Relaxed surfaces of TaZr5Si4 (P4/mbm)

Miller indices refer to the conventional cell with roughly a = 7.0 Å, c = 7.5 Å. A slab's termination, or an adsorbate's site, needn't be the most stable one. Unless it was free, the lattice is the bulk crystal's, which may come from another functional.

A (212) slab (40 Si, 10 Ta and 50 Zr atoms), relaxed in r2SCAN with the first 34 atoms held:
100
Lattice="10.2117 0 0 -4.7718 14.8617 0 0 0 26.9654" pbc="T T F"
Si 0.918 2.335 11.408
Si 4.844 6.062 11.388
Si 3.65 9.778 11.39
Si -2.636 13.473 11.383
Zr 8.342 2.758 11.499
Zr 0.871 10.195 11.517
Ta 5.44 1.747 12.286
Zr -2.052 9.178 12.286
Zr 2.538 0.736 13.074
Zr 5.237 8.16 13.055
Si -0.25 1.158 13.165
Si -1.468 4.882 13.19
Si 2.458 8.577 13.183
Si 1.264 12.293 13.184
Zr 0.152 7.179 13.434
Zr 2.852 14.604 13.416
Zr 5.956 4.618 13.531
Ta 3.054 5.899 13.483
Zr -1.515 12.056 13.55
Zr 5.774 13.33 13.483
Si 3.65 3.221 13.783
Si 7.576 6.915 13.776
Si 6.358 10.64 13.801
Si 0.072 14.367 13.782
Zr 0.871 3.638 13.91
Zr 3.57 11.062 13.892
Zr 8.16 2.62 14.679
Ta 0.668 10.051 14.679
Zr 5.237 1.602 15.449
Zr -2.234 9.04 15.467
Si 2.458 2.019 15.576
Si 1.264 5.735 15.577
Si 5.19 9.462 15.558
Si 3.972 13.187 15.583
Ta 0.155 0.041 7.953
Si -0.223 14.262 8.271
Si 3.297 3.164 8.355
Zr -0.259 6.406 8.406
Si 7.263 6.81 8.354
Si 5.969 10.465 8.415
Zr 2.509 13.856 8.437
Zr 4.966 5.408 8.745
Zr 0.404 11.617 8.679
Zr -2.591 12.773 8.678
Si 8.352 1.528 8.8
Zr 0.484 2.949 8.84
Ta 7.874 4.225 8.923
Si 2.175 5.157 8.931
Si 0.852 8.915 8.884
Zr 3.236 10.305 8.861
Si 4.83 12.572 8.926
Zr 5.598 1.907 9.178
Zr -1.922 9.286 9.164
Zr 2.608 0.857 9.643
Ta 5.505 8.318 9.938
Zr 2.556 7.308 10.579
Zr 5.208 14.686 10.67
Si 7.214 0.3 10.804
Si 6.037 3.989 10.822
Si -0.225 7.744 10.765
Si -1.443 11.435 10.777
Zr 7.632 6.312 11.05
Zr 0.145 13.749 11.034
Zr 0.334 5.032 11.068
Ta 3.022 12.448 11.072
Zr 3.269 3.748 11.161
Zr 5.949 11.179 11.153
Zr 0.147 0.625 15.805
Zr 2.863 8.024 15.807
Zr -1.515 5.482 15.929
Zr 5.787 6.764 15.912
Zr 1.176 12.916 15.93
Ta -1.716 14.188 15.861
Si 0.074 7.818 16.127
Si 7.545 0.365 16.189
Si 6.342 4.058 16.217
Si -1.116 11.478 16.157
Zr 3.575 4.504 16.297
Zr 6.327 11.941 16.37
Zr 3.354 10.901 17.142
Ta 0.753 3.52 17.173
Zr 8.027 2.505 17.825
Zr 0.518 9.892 17.77
Ta -1.828 7.565 18.016
Si -3.511 14.114 17.976
Zr 2.899 1.421 18.061
Si 3.946 6.589 18.124
Zr 5.632 8.843 18.139
Si -2.207 10.233 18.087
Si 5.187 2.921 18.155
Zr 1.142 6.452 18.227
Zr 3.887 13.873 18.247
Zr 5.765 0.18 18.337
Si 0.154 1.317 18.544
Zr -1.163 12.785 18.501
Si -1.121 4.988 18.644
Zr 6.392 5.406 18.565
Si 2.827 8.657 18.615
Si 1.542 12.395 18.671
Zr 2.925 4.211 19.215

A (101) slab (24 Si, 6 Ta and 30 Zr atoms), relaxed in r2SCAN:
60
Lattice="6.9805 0 0 0 10.2117 0 0 0 29.0097" pbc="T T F"
Si 6.103 0.958 7.481
Si 4.463 6.005 7.527
Zr 5.754 8.32 7.84
Zr 4.785 3.251 7.902
Zr 3.523 0.387 8.093
Ta 6.932 5.556 8.43
Zr 2.272 7.604 8.544
Zr 1.181 2.55 8.603
Si 2.6 4.851 8.629
Si 0.87 9.987 8.624
Si 4.326 8.788 10.035
Si 6.109 3.667 10.118
Zr 5.778 0.872 10.314
Zr 4.671 5.947 10.335
Zr 6.978 8.14 10.634
Ta 3.483 3.026 10.653
Zr 2.255 0.165 11.049
Zr 1.252 5.238 11.072
Si 0.867 2.457 11.342
Si 2.628 7.608 11.304
Si 4.355 1.261 12.589
Si 6.129 6.367 12.615
Zr 4.71 8.703 12.846
Zr 5.752 3.563 12.857
Ta 6.98 0.672 13.247
Zr 3.482 5.795 13.246
Zr 2.277 2.852 13.605
Zr 1.204 7.984 13.62
Si 2.613 0.069 13.863
Si 0.847 5.187 13.859
Si 6.103 9.093 15.147
Si 4.337 3.975 15.15
Zr 4.695 1.178 15.39
Zr 5.768 6.31 15.405
Zr 6.972 3.368 15.763
Ta 3.489 8.49 15.763
Zr 1.219 0.459 16.163
Zr 2.261 5.6 16.152
Si 2.639 2.796 16.394
Si 0.865 7.902 16.421
Si 6.118 1.554 17.706
Si 4.357 6.705 17.667
Zr 4.742 3.924 17.937
Zr 5.745 8.997 17.961
Zr 3.488 1.022 18.376
Ta 6.973 6.136 18.356
Zr 1.18 3.215 18.675
Zr 2.287 8.29 18.696
Si 2.619 5.495 18.892
Si 0.836 0.374 18.975
Si 6.09 4.311 20.38
Zr 4.672 6.612 20.407
Si 4.36 9.387 20.385
Zr 5.762 1.558 20.466
Ta 3.442 3.606 20.579
Zr 0.033 8.775 20.917
Zr 1.294 5.911 21.107
Zr 2.264 0.843 21.17
Si 0.973 3.157 21.483
Si 2.613 8.204 21.529

A (310) slab (40 Si, 10 Ta and 50 Zr atoms), relaxed in r2SCAN:
100
Lattice="7.4533 0 0 0 22.0744 0 0 0 24.9566" pbc="T T F"
Si 3.727 19.697 7.572
Zr 1.766 13.05 7.747
Zr 5.688 13.05 7.747
Si 0 19.74 7.66
Zr 1.819 9.157 7.879
Zr 5.634 9.157 7.879
Si 3.727 1.634 8.044
Zr 3.727 4.398 8.017
Si 0 7.154 8.019
Si 3.727 7.194 8
Zr 3.727 15.479 7.976
Si 0 1.71 8.065
Ta 0 15.385 8.238
Zr 1.847 21.604 8.341
Zr 5.607 21.604 8.341
Ta 0 4.4 8.38
Si 3.727 11.098 8.498
Zr 1.823 17.982 8.51
Zr 5.63 17.982 8.51
Si 0 11.046 8.612
Si 3.727 13.275 9.636
Zr 1.833 6.266 9.82
Zr 5.62 6.266 9.82
Si 0 13.248 9.79
Zr 1.84 2.664 9.928
Zr 5.614 2.664 9.928
Si 0 0.562 10.231
Si 3.727 0.562 10.189
Zr 3.727 8.838 10.236
Ta 0 8.851 10.261
Si 0 17.105 10.303
Si 3.727 17.06 10.267
Zr 3.727 19.838 10.286
Ta 0 19.862 10.322
Zr 1.847 15.017 10.616
Zr 5.606 15.017 10.616
Zr 1.868 11.397 10.681
Zr 5.586 11.397 10.681
Si 3.727 4.439 10.793
Si 0 4.392 10.914
Si 0 6.624 11.932
Si 3.727 6.6 11.902
Zr 1.858 21.746 12.011
Zr 5.596 21.746 12.011
Zr 1.849 18.077 12.166
Zr 5.604 18.077 12.166
Si 0 10.497 12.446
Ta 0 2.207 12.478
Zr 3.727 2.207 12.478
Si 3.727 10.485 12.491
Ta 0 13.245 12.478
Zr 3.727 13.245 12.478
Si 0 15.992 12.511
Si 3.727 16.004 12.465
Zr 1.849 8.412 12.79
Zr 5.604 8.412 12.79
Zr 1.858 4.744 12.945
Zr 5.596 4.744 12.945
Si 0 19.865 13.024
Si 3.727 19.889 13.055
Si 0 0.023 14.042
Si 3.727 22.05 14.163
Zr 1.847 11.472 14.341
Zr 5.606 11.472 14.341
Zr 1.868 15.092 14.275
Zr 5.586 15.092 14.275
Ta 0 6.627 14.634
Si 0 3.852 14.725
Zr 3.727 6.651 14.67
Si 0 9.385 14.653
Si 3.727 9.43 14.69
Ta 0 17.639 14.695
Zr 3.727 17.651 14.721
Si 3.727 3.853 14.768
Zr 1.84 1.751 15.029
Zr 5.614 1.751 15.029
Zr 1.833 20.223 15.137
Zr 5.62 20.223 15.137
Si 0 13.241 15.166
Si 3.727 13.215 15.32
Si 0 15.443 16.345
Zr 1.823 8.508 16.447
Zr 5.63 8.508 16.447
Si 3.727 15.391 16.458
Ta 0 0.015 16.577
Zr 1.847 4.886 16.615
Zr 5.607 4.886 16.615
Ta 0 11.105 16.719
Zr 3.727 0.017 16.94
Si 0 2.705 16.892
Si 3.727 2.781 16.913
Si 0 19.336 16.938
Zr 3.727 11.011 16.981
Si 3.727 19.295 16.957
Zr 1.819 17.333 17.077
Zr 5.634 17.333 17.077
Zr 1.766 13.439 17.21
Zr 5.688 13.439 17.21
Si 0 6.749 17.296
Si 3.727 6.792 17.384

A (212) slab (40 Si, 10 Ta and 50 Zr atoms), relaxed in r2SCAN with the first 34 atoms held:
100
Lattice="10.2117 0 0 -4.7718 14.8617 0 0 0 26.1961" pbc="T T F"
Zr 8.16 2.62 11.517
Ta 0.668 10.051 11.517
Zr 5.237 1.602 12.286
Zr -2.234 9.04 12.304
Si 2.458 2.019 12.413
Si 1.264 5.735 12.415
Si 5.19 9.462 12.395
Si 3.972 13.187 12.421
Zr 2.852 8.046 12.646
Zr 0.152 0.622 12.665
Zr 5.774 6.772 12.713
Ta -1.718 14.203 12.713
Zr -1.515 5.498 12.78
Zr 1.184 12.922 12.762
Si 7.576 0.358 13.006
Si 6.358 4.082 13.031
Si 0.072 7.809 13.012
Si -1.122 11.525 13.013
Zr 3.57 4.504 13.122
Zr 6.311 11.942 13.141
Ta 0.668 3.493 13.91
Zr 3.388 10.924 13.91
Zr 7.978 2.482 14.697
Zr 0.466 9.907 14.679
Si 5.19 2.905 14.789
Si 3.972 6.629 14.814
Si -2.314 10.323 14.806
Si -3.508 14.039 14.808
Zr 2.852 1.488 15.04
Zr 5.774 0.215 15.107
Ta -1.718 7.645 15.107
Zr 5.592 8.926 15.058
Zr 1.184 6.365 15.155
Zr 3.925 13.802 15.173
Si -0.189 7.694 7.514
Si 7.266 0.245 7.585
Si -1.478 11.466 7.592
Zr 5.188 14.713 7.641
Si 5.97 3.912 7.662
Zr 2.517 7.321 7.693
Zr 0.393 5.049 7.89
Zr 7.657 6.224 7.94
Zr 0.182 13.716 7.979
Si 0.856 2.353 8.12
Zr 3.248 3.709 8.106
Si 3.544 9.872 8.123
Zr 5.918 11.251 8.055
Si 4.822 5.945 8.22
Ta 3.156 12.537 8.186
Si -2.615 13.451 8.168
Zr 8.294 2.741 8.393
Zr 0.818 10.217 8.424
Zr -2.005 9.201 9.03
Ta 5.509 1.761 9.166
Zr 2.555 0.752 9.813
Zr 5.212 8.147 9.816
Si -0.225 1.19 9.997
Si -1.431 4.883 10.009
Si 2.45 8.626 10.04
Si 1.263 12.3 10.057
Ta 3.038 5.898 10.319
Zr 0.166 7.19 10.266
Zr 5.765 13.337 10.302
Zr 2.863 14.62 10.289
Zr 5.968 4.622 10.396
Zr -1.513 12.069 10.398
Si 3.673 3.215 10.645
Si 7.586 6.939 10.574
Si 6.377 10.623 10.618
Si 0.072 14.379 10.621
Zr 0.888 3.634 10.729
Zr 3.568 11.061 10.756
Si 0.072 1.266 15.36
Si -1.111 4.943 15.387
Si 2.775 8.674 15.427
Si 1.567 12.37 15.442
Zr 6.331 5.406 15.525
Zr -1.202 12.81 15.523
Ta 6.184 11.825 16.399
Zr 3.5 4.384 16.546
Zr 0.499 3.34 17.013
Zr 3.24 10.828 17.054
Ta 8.428 1.013 17.271
Si 6.698 7.5 17.287
Zr -1.88 9.711 17.294
Si 3.931 0.022 17.353
Zr 5.622 2.276 17.358
Si 7.956 3.706 17.395
Si 0.406 11.227 17.387
Zr 3.908 7.327 17.52
Zr 0.964 8.479 17.55
Zr -3.64 14.755 17.46
Si 2.806 2.092 17.842
Zr -1.172 6.238 17.757
Si 5.569 9.63 17.787
Zr 1.625 13.723 17.788
Si 1.553 5.829 17.915
Si 4.318 13.286 17.878
Ta 5.941 5.18 18.248
Zr -1.859 12.509 18.443

A (210) slab (32 Si, 8 Ta and 40 Zr atoms), relaxed in r2SCAN with the first 32 atoms held:
80
Lattice="7.4533 0 0 0 15.609 0 0 0 27.0172" pbc="T T F"
Zr 1.849 6.319 11.243
Zr 5.604 6.319 11.243
Si 3.727 4.301 11.843
Si 0 4.293 11.867
Si 0 8.196 11.868
Si 3.727 8.219 11.876
Ta 0 1.561 12.258
Zr 3.727 1.561 12.258
Si 0 10.535 12.648
Si 3.727 10.512 12.64
Si 0 14.438 12.65
Si 3.727 14.43 12.673
Zr 1.849 12.412 13.274
Zr 5.604 12.412 13.274
Zr 1.849 3.667 13.744
Zr 5.604 3.667 13.744
Ta 0 6.244 13.819
Zr 3.727 6.244 13.819
Zr 1.849 8.82 13.895
Zr 5.604 8.82 13.895
Zr 1.849 0.075 14.365
Zr 5.604 0.075 14.365
Si 0 1.952 14.99
Si 3.727 1.976 14.998
Si 0 13.658 14.989
Si 3.727 13.666 14.965
Ta 0 10.926 15.38
Zr 3.727 10.926 15.38
Si 0 4.291 15.77
Si 3.727 4.268 15.762
Si 0 8.194 15.771
Si 3.727 8.187 15.795
Zr 3.727 3.186 7.513
Zr 1.778 0.705 7.607
Zr 5.675 0.705 7.607
Ta 0 3.129 7.781
Zr 1.709 5.617 7.765
Zr 5.744 5.617 7.765
Zr 1.821 12.471 8.296
Zr 5.632 12.471 8.296
Si 3.727 14.481 8.637
Si 0 10.498 8.711
Si 3.727 10.575 8.702
Si 0 14.458 8.753
Zr 3.727 7.792 8.99
Ta 0 7.691 9.224
Si 3.727 1.193 9.445
Si 3.727 5.078 9.499
Si 0 1.191 9.591
Si 0 5.053 9.616
Zr 1.853 3.055 10.162
Zr 5.6 3.055 10.162
Zr 1.847 9.896 10.61
Zr 5.607 9.896 10.61
Ta 0 12.498 10.692
Zr 3.727 12.506 10.682
Zr 1.862 15.1 10.761
Zr 5.591 15.1 10.761
Zr 1.845 6.149 16.397
Zr 5.609 6.149 16.397
Ta 0 0.015 16.886
Zr 3.727 0.024 16.91
Zr 1.855 13.029 16.93
Zr 5.598 13.029 16.93
Zr 1.839 2.601 17.03
Zr 5.614 2.601 17.03
Zr 1.845 9.43 17.529
Zr 5.608 9.43 17.529
Si 0 11.36 18.049
Si 0 7.34 18.101
Si 3.727 7.412 18.088
Si 3.727 11.363 18.142
Ta 0 4.643 18.232
Zr 3.727 4.698 18.527
Si 0 13.703 18.849
Si 3.727 1.918 18.95
Si 0 1.951 18.935
Si 3.727 13.66 18.939
Zr 1.83 15.575 19.338
Zr 5.624 15.575 19.338

A (311) slab (40 Si, 10 Ta and 50 Zr atoms), relaxed in r2SCAN with the first 38 atoms held:
100
Lattice="10.2117 0 0 4.1036 16.8033 0 0 0 25.5944" pbc="T T F"
Zr 2.588 8.818 11.009
Zr 10.414 6.064 11.111
Ta 10.212 2.9 11.215
Si 5.368 9.201 11.216
Ta 7.158 11.302 11.215
Si 8.948 13.402 11.214
Zr 14.113 16.539 11.319
Zr 11.727 13.785 11.422
Si 5.69 3.822 11.733
Si 11.334 16.445 11.745
Zr 5.288 6.518 12.059
Zr 2.902 3.764 12.161
Zr 2.72 0.583 12.273
Si 8.076 6.879 12.296
Zr 9.878 8.984 12.273
Si 11.68 11.089 12.251
Zr 6.642 14.204 12.386
Zr 4.256 11.451 12.488
Si 8.422 1.523 12.802
Si 3.854 14.147 12.814
Zr 8.028 4.183 13.125
Zr 5.642 1.429 13.228
Si 10.808 4.566 13.333
Ta 2.386 6.667 13.332
Si 4.176 8.768 13.331
Ta 9.544 15.069 13.332
Zr 9.341 11.905 13.436
Zr 6.955 9.151 13.538
Si 5.022 15.991 13.85
Si 6.562 11.811 13.861
Zr 0.516 1.884 14.175
Zr 12.445 15.933 14.278
Si 3.304 2.245 14.412
Zr 5.106 4.35 14.39
Si 6.908 6.455 14.368
Zr 12.264 12.752 14.39
Zr 12.082 9.57 14.502
Zr 9.696 6.816 14.604
Si 4.922 13.04 7.517
Zr 4.676 15.691 7.924
Si 6.784 3.585 8.024
Si 7.358 16.234 8.018
Zr 5.417 1.229 8.094
Zr 2.426 9.608 8.074
Zr 12.526 13.071 8.059
Zr 1.916 6.635 8.3
Zr 9.582 3.852 8.385
Si 9.333 6.552 8.528
Si 7.691 10.776 8.653
Zr 7.359 13.459 8.851
Si 9.648 1.139 8.995
Zr 5.042 10.739 9.034
Si 10.181 13.949 9.042
Zr 4.515 4.408 9.237
Ta 4.607 7.573 9.199
Ta 12.048 15.834 9.255
Zr 2.155 1.602 9.368
Si 10.501 8.454 9.498
Si 1.729 4.269 9.678
Zr 10.051 11.187 9.894
Zr 7.443 5.286 10.016
Zr 7.691 8.451 9.999
Si 12.85 11.455 10.14
Si 6.271 15.725 10.128
Zr 4.455 13.611 10.189
Zr 7.348 2.007 10.262
Zr 9.033 16.085 10.377
Si 4.539 1.969 10.614
Si 2.962 6.147 10.737
Si 7.76 13.703 14.846
Si 9.271 9.493 14.969
Zr 7.329 16.345 15.269
Ta 7.825 2.015 15.394
Si 9.601 4.157 15.388
Zr 4.977 13.617 15.362
Si 10.083 16.716 15.42
Zr 4.547 7.224 15.545
Ta 4.77 10.444 15.474
Zr 2.194 4.501 15.696
Si 1.803 7.184 16.027
Si 10.524 11.333 16.004
Zr 10.043 14.042 16.196
Zr 7.724 11.334 16.323
Si 2.09 1.821 16.546
Zr 7.274 4.857 16.568
Si 12.757 14.482 16.627
Zr 4.431 16.539 16.61
Zr 7.589 8.012 16.673
Zr 4.929 2.181 16.751
Si 4.6 4.91 17.025
Si 3.052 9.093 17
Zr 12.966 11.744 17.244
Ta 9.932 5.96 17.273
Ta 7.107 14.154 17.267
Zr 10.477 8.944 17.35
Zr 9.947 2.745 17.541
Si 5.48 11.999 17.537
Si 8.938 16.175 17.552
Zr 11.592 16.729 17.647
Si 7.361 2.537 18.019

A (211) slab (32 Si, 8 Ta and 40 Zr atoms), relaxed in r2SCAN with the first 32 atoms held:
80
Lattice="10.2117 0 0 -0.6682 12.3516 0 0 0 26.6569" pbc="T T F"
Zr 0.334 1.714 11.163
Ta 0 7.89 11.163
Zr 5.288 11.599 11.375
Si 5.69 8.887 11.516
Si 8.076 11.996 11.546
Zr -0.202 4.791 11.808
Zr 2.902 8.904 11.947
Si 4.844 1.682 12.242
Si 7.23 4.771 12.244
Zr 7.623 2.095 12.381
Zr 2.72 5.789 12.603
Ta 2.386 11.964 12.603
Zr 8.028 9.482 12.825
Si 8.422 6.806 12.963
Si 0.596 9.895 12.964
Zr 2.538 2.673 13.259
Zr 5.642 6.786 13.398
Si 9.962 2.69 13.69
Si 6.908 11.933 13.66
Zr -0.516 12.329 13.832
Ta 5.44 3.687 14.043
Zr 5.106 9.863 14.043
Zr 0.516 7.396 14.254
Si 0.918 4.684 14.395
Si 3.304 7.793 14.425
Zr 5.237 0.588 14.688
Zr 8.342 4.701 14.827
Si 2.458 0.568 15.123
Si 9.616 9.83 15.122
Zr 2.183 10.244 15.26
Zr 8.16 1.585 15.483
Ta 7.826 7.761 15.483
Zr 1.976 11.14 7.719
Si 6.779 8.019 7.897
Si 9.361 11.086 7.909
Zr 9.56 8.393 8.222
Zr 5.466 5.671 8.392
Si 0.943 0.715 8.594
Zr 0.567 3.459 8.612
Si 3.258 3.949 8.615
Ta 4.828 11.897 8.564
Zr 4.482 8.993 8.971
Zr 8.43 0.807 9.145
Si 9.643 5.817 9.279
Si 1.717 9.002 9.415
Zr 7.384 10.114 9.527
Zr 2.147 6.309 9.583
Si 6.025 1.845 9.842
Zr 3.272 1.348 9.884
Ta 7.933 3.794 9.879
Si 2.974 11.016 10.171
Zr 7.347 6.858 10.382
Zr 0.217 11.017 10.554
Si 4.545 6.858 10.744
Si 2.16 3.801 10.774
Zr 4.925 4.164 10.961
Zr 3.245 5.276 15.717
Si 3.659 2.607 15.759
Si 5.991 5.66 15.818
Zr 7.294 10.799 16.092
Zr 0.879 2.589 16.299
Si 4.492 10.809 16.587
Si 2.168 7.74 16.677
Zr 4.938 8.115 16.762
Zr 5.951 3.166 17.031
Ta 0.059 11.769 16.963
Zr 0.386 5.608 17.077
Si 6.433 0.451 17.293
Si 8.667 3.64 17.388
Zr -0.258 8.691 17.426
Zr 3.651 0.551 17.635
Si 4.841 5.497 18.013
Zr 7.524 6.027 17.999
Si 7.29 8.75 17.976
Ta 3.008 3.464 18.07
Zr 2.488 9.981 18.313
Zr 8.854 1.028 18.456
Si 1.373 1.376 18.728
Si 8.503 10.723 18.651
Zr 5.691 10.716 18.963

A (001) slab (16 Si, 4 Ta and 20 Zr atoms), relaxed in r2SCAN with the first 20 atoms held:
40
Lattice="6.9805 0 0 0 6.9805 0 0 0 28.0291" pbc="T T F"
Ta 0 0 11.227
Si 4.362 0.872 11.227
Si 0.872 2.619 11.227
Ta 3.49 3.49 11.227
Si 6.109 4.362 11.227
Si 2.619 6.109 11.227
Zr 2.271 1.22 13.076
Zr 5.761 2.271 13.076
Zr 1.22 4.71 13.076
Zr 4.71 5.761 13.076
Zr 0 0 14.953
Si 4.345 0.854 14.953
Si 0.854 2.636 14.953
Zr 3.49 3.49 14.953
Si 6.126 4.345 14.953
Si 2.636 6.126 14.953
Zr 2.271 1.22 16.831
Zr 5.761 2.271 16.831
Zr 1.22 4.71 16.831
Zr 4.71 5.761 16.831
Zr 0 0 7.38
Zr 3.49 3.49 7.38
Si 4.324 0.834 7.497
Si 0.834 2.657 7.497
Si 6.147 4.324 7.497
Si 2.657 6.147 7.497
Zr 2.266 1.224 9.373
Zr 5.757 2.266 9.373
Zr 1.224 4.714 9.373
Zr 4.714 5.757 9.373
Ta 0 0 18.652
Si 4.359 0.869 18.685
Si 0.869 2.621 18.685
Ta 3.49 3.49 18.652
Si 6.112 4.359 18.685
Si 2.621 6.112 18.685
Zr 2.276 1.215 20.426
Zr 5.766 2.276 20.426
Zr 1.215 4.705 20.426
Zr 4.705 5.766 20.426

A (112) slab (32 Si, 8 Ta and 40 Zr atoms), relaxed in r2SCAN with the first 32 atoms held:
80
Lattice="9.872 0 0 0 12.3696 0 0 0 26.874" pbc="T T F"
Zr 7.404 1.073 11.347
Zr 2.468 7.275 11.37
Si 7.404 3.803 11.639
Si 2.468 9.968 11.653
Zr 0 2.797 12.398
Zr 4.936 2.797 12.398
Zr 5.679 5.898 12.409
Zr 9.129 5.898 12.409
Ta 0 8.982 12.398
Ta 4.936 8.982 12.398
Zr 0.743 12.066 12.386
Zr 4.193 12.066 12.386
Si 7.404 7.996 13.142
Si 2.468 1.792 13.157
Zr 2.468 4.521 13.448
Zr 7.404 10.689 13.426
Si 6.196 0.827 13.885
Si 8.612 0.827 13.885
Si 1.235 7.012 13.885
Si 3.701 7.012 13.885
Zr 7.404 3.335 14.344
Zr 2.468 9.503 14.321
Si 7.404 6.028 14.628
Si 2.468 12.233 14.613
Zr 0.743 1.959 15.383
Zr 4.193 1.959 15.383
Ta 0 5.043 15.372
Ta 4.936 5.043 15.372
Zr 5.679 8.126 15.361
Zr 9.129 8.126 15.361
Zr 0 11.227 15.372
Zr 4.936 11.227 15.372
Zr 2.468 12.361 7.711
Si 6.255 8.873 7.944
Si 8.552 8.873 7.944
Si 1.275 2.41 7.987
Si 3.661 2.41 7.987
Zr 2.468 4.954 8.449
Zr 7.404 11.249 8.489
Si 7.404 1.571 8.625
Si 2.468 7.762 8.596
Zr 4.973 6.796 9.301
Zr 9.835 6.796 9.301
Zr 5.657 3.561 9.439
Zr 9.151 3.561 9.439
Zr 0.722 9.868 9.385
Zr 4.214 9.868 9.385
Ta 0.008 0.591 9.485
Ta 4.928 0.591 9.485
Si 7.404 5.687 10.086
Si 2.468 11.935 10.22
Zr 2.468 2.253 10.503
Zr 7.404 8.462 10.515
Si 1.24 4.793 10.877
Si 3.696 4.793 10.877
Si 6.168 10.946 10.92
Si 8.64 10.946 10.92
Si 2.468 4.004 16.103
Si 7.404 10.182 16.121
Zr 7.404 0.572 16.372
Zr 2.468 6.696 16.382
Si 6.175 3.074 16.799
Si 8.633 3.074 16.799
Si 1.25 9.215 16.954
Si 3.686 9.215 16.954
Zr 7.404 5.517 17.233
Zr 2.468 11.747 17.254
Si 7.404 8.255 17.778
Si 2.468 2.015 17.862
Ta 5.035 1.099 18.143
Ta 9.773 1.099 18.143
Zr 0.73 4.158 18.231
Zr 4.206 4.158 18.231
Zr 5.727 10.489 18.236
Zr 9.081 10.489 18.236
Zr 0.069 7.171 18.37
Zr 4.867 7.171 18.37
Si 7.404 0.1 19.096
Si 2.468 6.045 19.129
Zr 7.404 2.762 19.161

A (100) slab (32 Si, 8 Ta and 40 Zr atoms), relaxed in r2SCAN:
80
Lattice="7.4533 0 0 0 13.9611 0 0 0 28.9611" pbc="T T F"
Zr 3.727 13.915 7.54
Ta 0 13.945 7.845
Si 3.727 11.339 8.335
Si 3.727 4.202 8.37
Si 0 11.362 8.364
Si 0 4.199 8.486
Zr 1.835 2.256 8.712
Zr 5.618 2.256 8.712
Zr 1.828 9.443 8.822
Zr 5.625 9.443 8.822
Zr 1.859 5.723 9.695
Zr 5.595 5.723 9.695
Zr 1.834 12.768 9.786
Zr 5.619 12.768 9.786
Si 3.727 7.872 10.04
Si 3.727 0.845 10.098
Si 0 7.895 10.09
Si 0 0.906 10.201
Zr 3.727 3.465 11.003
Ta 0 10.47 11.013
Zr 3.727 10.476 10.987
Ta 0 3.47 11.056
Si 0 6.105 11.8
Si 3.727 6.129 11.763
Si 0 13.098 11.912
Si 3.727 13.118 11.874
Zr 1.857 1.221 12.227
Zr 5.596 1.221 12.227
Zr 1.849 8.192 12.179
Zr 5.605 8.192 12.179
Zr 1.848 4.717 13.239
Zr 5.605 4.717 13.239
Zr 1.85 11.701 13.282
Zr 5.603 11.701 13.282
Si 0 2.607 13.635
Si 3.727 2.631 13.642
Si 0 9.597 13.6
Si 3.727 9.615 13.62
Ta 0 6.982 14.437
Zr 3.727 6.978 14.438
Zr 3.727 0.002 14.523
Ta 0 13.959 14.524
Si 3.727 4.35 15.319
Si 0 4.374 15.327
Si 3.727 11.327 15.341
Si 0 11.345 15.361
Zr 1.848 2.263 15.722
Zr 5.605 2.263 15.722
Zr 1.85 9.241 15.679
Zr 5.603 9.241 15.679
Zr 1.857 5.759 16.734
Zr 5.596 5.759 16.734
Zr 1.849 12.75 16.782
Zr 5.605 12.75 16.782
Si 0 7.844 17.049
Si 3.727 7.824 17.088
Si 0 0.875 17.161
Si 3.727 0.851 17.198
Ta 0 3.51 17.905
Ta 0 10.472 17.949
Zr 3.727 3.515 17.958
Zr 3.727 10.466 17.974
Si 0 6.074 18.76
Si 3.727 6.136 18.864
Si 0 13.046 18.871
Si 3.727 13.07 18.921
Zr 1.834 8.174 19.176
Zr 5.619 8.174 19.176
Zr 1.859 1.258 19.266
Zr 5.595 1.258 19.266
Zr 1.828 11.499 20.139
Zr 5.625 11.499 20.139
Zr 1.835 4.725 20.249
Zr 5.618 4.725 20.249
Si 0 2.782 20.475
Si 3.727 2.779 20.591
Si 0 9.58 20.597
Si 3.727 9.603 20.626
Ta 0 6.997 21.116
Zr 3.727 7.027 21.421
